Relaxed point defects in Mg3As2 (P-3m1)

Each is one defect in a periodic cell, named by the atoms that it adds and removes. Nearby atoms may have rearranged, and its site needn't be the most stable one. Unless it was free, the lattice is the bulk crystal's, which may come from another functional.

Mg in place of one As atom (As19Mg31, charge -3), relaxed in r2SCAN+rVV10:
50
Lattice="6.3761 -3.6813 6.7111 8.5015 0 -6.7111 4.2507 7.3625 6.7111" pbc="T T T"
Mg 10.639 -1.192 -4.323
Mg 6.501 1.333 -2.306
Mg 10.499 1.328 -2.312
As 10.687 -1.243 -1.625
Mg 8.502 2.485 -0.925
Mg 8.505 -0.197 -0.106
Mg 10.849 3.794 -0.129
Mg 14.833 -3.657 -0.008
Mg 4.262 0.048 -0.014
Mg 12.747 -0.009 0.003
As 8.451 -2.462 1.542
As 12.725 -2.494 1.482
As 2.135 1.228 1.543
As 14.886 1.241 1.479
As 10.746 1.144 1.609
As 6.344 1.212 1.626
As 8.489 4.913 1.573
As 12.727 4.943 1.559
Mg 8.565 2.409 2.278
Mg 10.641 -1.303 2.419
Mg 6.342 -1.21 2.405
Mg 12.812 2.464 2.422
Mg 10.554 6.175 2.443
Mg 4.232 2.407 2.455
Mg 14.84 -1.224 2.554
Mg 10.725 1.188 4.245
Mg 8.451 -2.481 4.284
Mg 6.426 1.233 4.3
Mg 4.252 4.9 4.257
Mg 8.47 4.887 4.26
Mg 12.726 4.991 4.278
Mg 14.878 1.077 4.374
As 10.54 -1.267 5.119
As 8.586 2.422 5.084
As 4.323 2.465 5.135
As 17.039 2.503 5.068
As 12.773 2.57 5.133
As 10.55 6.13 5.141
As 6.382 -1.217 5.156
As 6.34 6.118 5.153
Mg 12.569 0.12 6.625
Mg 10.614 3.712 6.612
Mg 14.937 3.67 6.624
Mg 8.488 -0.044 6.677
Mg 6.393 3.635 6.652
As 10.618 1.206 8.249
As 8.49 4.898 8.236
Mg 8.467 2.438 9.091
Mg 12.762 2.448 9.093
Mg 8.539 4.922 10.983

Mg in place of one As atom (As19Mg31, charge +2, atomic moments summing to 0.3 μB), relaxed in r2SCAN+rVV10:
50
Lattice="6.3761 -3.6813 6.7111 8.5015 0 -6.7111 4.2507 7.3625 6.7111" pbc="T T T"
Mg 10.736 -1.195 -4.304
Mg 10.504 1.271 -2.379
Mg 6.505 1.403 -2.424
As 10.676 -1.242 -1.591
Mg 8.424 2.481 -0.271
Mg 4.304 0.008 -0.057
Mg 12.752 -0.018 -0.092
Mg 8.552 -0.472 0.008
Mg 11.04 3.927 0.036
As 6.47 1.224 1.421
As 10.462 1.309 1.403
As 8.57 4.827 1.433
As 12.776 -2.433 1.517
As 2.184 1.226 1.506
As 8.546 -2.569 1.565
As 14.804 1.187 1.571
As 12.844 4.968 1.582
Mg 14.925 -1.266 2.155
Mg 10.641 -1.2 2.334
Mg 12.696 2.454 2.348
Mg 6.414 -1.245 2.383
Mg 4.297 2.423 2.37
Mg 10.636 6.182 2.384
Mg 8.417 2.505 2.599
Mg 10.533 1.28 4.231
Mg 12.768 4.947 4.247
Mg 8.521 -2.489 4.279
Mg 14.726 1.062 4.333
Mg 4.256 4.906 4.254
Mg 6.38 1.205 4.353
Mg 8.571 4.933 4.367
As 10.611 -1.18 5.039
As 6.405 -1.254 5.108
As 4.244 2.435 5.116
As 16.94 2.363 5.109
As 12.656 2.52 5.062
As 6.394 6.107 5.106
As 10.66 6.261 5.092
As 8.467 2.491 5.234
Mg 12.323 0.28 6.574
Mg 14.851 3.629 6.638
Mg 8.536 -0.03 6.683
Mg 10.654 3.677 6.745
Mg 6.392 3.757 6.699
Mg 4.29 7.326 6.677
As 10.574 1.224 8.289
As 8.549 4.883 8.253
Mg 12.795 2.341 9.099
Mg 8.412 2.422 9.1
Mg 8.543 4.849 11.004

Mg in place of one As atom (As19Mg31, charge -2, atomic moments summing to 0.3 μB), loosely relaxed in r2SCAN+rVV10:
50
Lattice="6.3761 -3.6813 6.7111 8.5015 0 -6.7111 4.2507 7.3625 6.7111" pbc="T T T"
Mg 10.649 -1.186 -4.296
Mg 6.51 1.337 -2.226
Mg 10.521 1.325 -2.216
As 10.69 -1.265 -1.593
Mg 8.517 2.487 -0.73
Mg 8.494 -0.264 -0.098
Mg 10.904 3.841 -0.126
Mg 14.847 -3.642 0.007
Mg 4.243 0.027 -0.016
Mg 12.781 -0.032 0.025
As 8.48 -2.479 1.542
As 10.648 1.188 1.546
As 8.483 4.885 1.533
As 12.769 -2.463 1.566
As 2.141 1.24 1.581
As 6.384 1.218 1.577
As 14.865 1.194 1.563
As 12.75 4.946 1.568
Mg 10.646 -1.269 2.418
Mg 6.361 -1.214 2.387
Mg 8.526 2.435 2.405
Mg 12.77 2.452 2.41
Mg 10.556 6.164 2.434
Mg 4.261 2.402 2.458
Mg 14.885 -1.248 2.578
Mg 10.664 1.206 4.246
Mg 8.459 -2.481 4.277
Mg 6.431 1.213 4.305
Mg 4.248 4.906 4.263
Mg 8.456 4.897 4.274
Mg 12.726 4.977 4.271
Mg 14.861 1.076 4.454
As 10.534 -1.254 5.12
As 8.551 2.441 5.139
As 17.03 2.516 5.09
As 12.73 2.56 5.121
As 10.54 6.118 5.133
As 6.389 -1.223 5.157
As 4.357 2.459 5.153
As 6.337 6.129 5.15
Mg 12.504 0.16 6.587
Mg 10.613 3.715 6.624
Mg 14.927 3.684 6.639
Mg 8.48 -0.062 6.713
Mg 6.385 3.656 6.676
As 8.493 4.904 8.242
As 10.594 1.203 8.268
Mg 8.448 2.442 9.109
Mg 12.749 2.429 9.083
Mg 8.549 4.926 10.982

One interstitial Mg atom (As38Mg58, charge +2), relaxed in r2SCAN+rVV10:
96
Lattice="-2.1254 11.0438 -6.7111 8.5015 7.3625 6.7111 4.2507 0 -13.4221" pbc="T T T"
Mg 2.129 11.045 -16.783
Mg 2.127 8.403 -15.731
Mg 4.422 12.354 -15.732
As 4.206 9.838 -15.079
As 6.474 13.538 -14.949
Mg 4.275 7.371 -13.409
Mg 6.428 11.052 -13.391
Mg 8.514 14.715 -13.442
Mg 2.115 11.044 -13.333
As 4.256 5.013 -11.904
As 2.119 8.602 -11.889
As 6.375 8.616 -11.892
As 4.244 12.274 -11.89
As 8.506 12.281 -11.849
As 10.631 16.027 -11.769
Mg 4.261 2.645 -11.113
Mg 8.34 17.096 -11.115
Mg 2.105 6.147 -11.023
Mg 6.403 6.161 -11.024
Mg 0.005 9.823 -11.015
Mg 4.254 9.822 -11.021
Mg 8.509 9.814 -11.011
Mg 6.373 13.48 -11.013
Mg 10.627 13.481 -11.003
Mg 4.261 4.928 -9.13
Mg 8.516 4.927 -9.121
Mg 2.145 8.587 -9.117
Mg 6.38 8.594 -9.123
Mg 10.635 8.585 -9.113
Mg 8.485 12.247 -9.11
Mg 4.257 12.275 -9.114
Mg 6.365 15.944 -9.115
As 4.259 2.382 -8.365
As 8.571 17.218 -8.364
As 2.14 6.118 -8.283
As 6.383 6.127 -8.284
As 0.022 9.809 -8.251
As 4.269 9.818 -8.286
As 6.389 13.501 -8.268
As 10.645 6.134 -8.243
As 8.514 9.792 -8.242
As 10.632 13.396 -8.231
As 2.123 13.48 -8.242
Mg 2.186 11.025 -6.756
Mg 2.093 3.718 -6.675
Mg 6.374 3.691 -6.694
Mg 0.044 7.329 -6.748
Mg 4.292 7.347 -6.739
Mg 8.46 7.356 -6.744
Mg 6.375 11.04 -6.715
Mg 10.614 11.038 -6.726
Mg 4.256 14.726 -6.712
Mg 8.491 14.68 -6.675
As 2.114 1.237 -5.173
As 4.249 4.882 -5.179
As 8.414 4.869 -5.186
As 2.227 8.54 -5.202
As 6.387 8.585 -5.158
As 4.248 12.279 -5.159
As 6.389 15.971 -5.181
As -0.004 4.928 -5.141
As 10.684 8.57 -5.053
As -0.058 12.233 -5.06
As 8.491 12.268 -5.147
Mg 0.178 9.716 -4.399
Mg 4.247 2.445 -4.299
Mg 2.143 6.112 -4.304
Mg 6.348 6.142 -4.299
Mg 4.284 9.834 -4.308
Mg 8.472 9.829 -4.297
Mg 2.147 13.507 -4.308
Mg 6.371 13.516 -4.314
Mg 2.132 1.223 -2.409
Mg 0.031 4.899 -2.4
Mg 4.266 4.892 -2.399
Mg 2.167 8.578 -2.414
Mg 6.354 8.574 -2.404
Mg 4.289 12.265 -2.413
Mg 8.494 12.296 -2.408
Mg 6.391 15.963 -2.413
Mg 10.462 8.692 -2.309
As 2.147 6.14 -1.565
As 6.389 6.128 -1.554
As 4.252 9.823 -1.554
As 0.018 2.444 -1.534
As 8.411 9.868 -1.51
As 6.388 13.526 -1.533
Mg 2.148 3.728 -0.038
Mg 4.262 7.368 0.004
Mg 8.45 7.382 0.044
Mg 6.346 11.061 0.027
As 4.249 4.907 1.556
As 6.369 8.59 1.574
Mg 6.381 6.133 2.403
Mg 8.493 9.822 2.405
Mg 8.523 7.364 6.62

As in place of one Mg atom (As39Mg56, charge +2, atomic moments summing to 0.5 μB), relaxed in r2SCAN+rVV10:
95
Lattice="-2.1254 11.0438 -6.7111 8.5015 7.3625 6.7111 4.2507 0 -13.4221" pbc="T T T"
Mg 2.102 8.583 -15.85
Mg 4.278 12.278 -15.745
As 4.238 9.824 -15.018
As 6.384 13.507 -14.98
Mg 4.244 7.532 -13.54
Mg 2.104 10.946 -13.39
Mg 6.402 11.044 -13.425
Mg 8.502 14.729 -13.426
As 2.124 8.552 -11.86
As 6.345 8.561 -11.881
As 4.231 12.288 -11.908
As 8.483 12.264 -11.856
As 10.608 15.953 -11.874
As 4.226 4.751 -11.836
Mg 2.09 6.092 -11.021
Mg 6.363 6.096 -11.047
Mg -0.015 9.811 -11.031
Mg 4.242 9.825 -11.04
Mg 8.493 9.802 -11.031
Mg 6.375 13.508 -11.027
Mg 10.606 13.496 -11.019
Mg 8.512 17.196 -11.013
As 4.238 2.438 -10.839
Mg 6.368 8.572 -9.152
Mg 8.509 4.899 -9.148
Mg 2.124 8.568 -9.134
Mg 10.621 8.581 -9.131
Mg 4.252 12.282 -9.142
Mg 8.492 12.258 -9.108
Mg 6.36 15.956 -9.108
Mg 4.21 4.919 -9.038
As 2.091 6.125 -8.274
As 6.358 6.105 -8.314
As 10.605 6.139 -8.252
As 0.011 9.814 -8.259
As 4.267 9.803 -8.313
As 8.493 9.78 -8.258
As 2.116 13.471 -8.263
As 6.37 13.493 -8.283
As 8.499 17.163 -8.269
As 4.245 2.442 -8.186
As 10.634 13.498 -8.25
Mg 8.332 7.267 -6.818
Mg 2.271 10.945 -6.831
Mg 10.592 11.045 -6.777
Mg 1.983 3.749 -6.667
Mg 6.454 3.735 -6.676
Mg -0.034 7.356 -6.719
Mg 4.241 7.375 -6.719
Mg 6.366 11.038 -6.73
Mg 4.244 14.718 -6.724
Mg 8.479 14.708 -6.713
As 2.116 1.226 -5.192
As 4.227 4.912 -5.175
As 2.111 8.625 -5.169
As 6.398 8.585 -5.166
As 4.2 12.267 -5.169
As 8.463 12.274 -5.17
As 6.36 15.959 -5.156
As -0.026 4.918 -5.144
As 8.502 4.949 -5.146
As 10.732 8.669 -5.122
As -0.134 12.345 -5.126
Mg 4.228 2.453 -4.326
Mg 6.349 6.135 -4.291
Mg 2.103 6.152 -4.317
Mg -0.032 9.822 -4.325
Mg 4.265 9.817 -4.31
Mg 8.501 9.839 -4.3
Mg 2.102 13.512 -4.311
Mg 6.337 13.504 -4.322
Mg 2.12 1.219 -2.427
Mg -0.009 4.902 -2.409
Mg 4.231 4.897 -2.403
Mg 2.14 8.611 -2.425
Mg 6.375 8.576 -2.401
Mg 4.239 12.262 -2.416
Mg 8.457 12.28 -2.423
Mg 6.362 15.951 -2.406
Mg 10.579 8.576 -2.305
As -0.001 2.441 -1.567
As 6.356 6.121 -1.561
As 4.259 9.812 -1.564
As 8.481 9.832 -1.56
As 6.351 13.498 -1.565
As 2.103 6.148 -1.549
Mg 2.146 3.692 -0.071
Mg 6.374 18.377 -0.071
Mg 4.254 7.365 -0.013
Mg 8.461 7.35 0.012
Mg 6.348 11.056 0.001
As 4.241 4.907 1.541
As 6.36 8.592 1.546
Mg 6.365 6.142 2.392
Mg 8.484 9.809 2.395
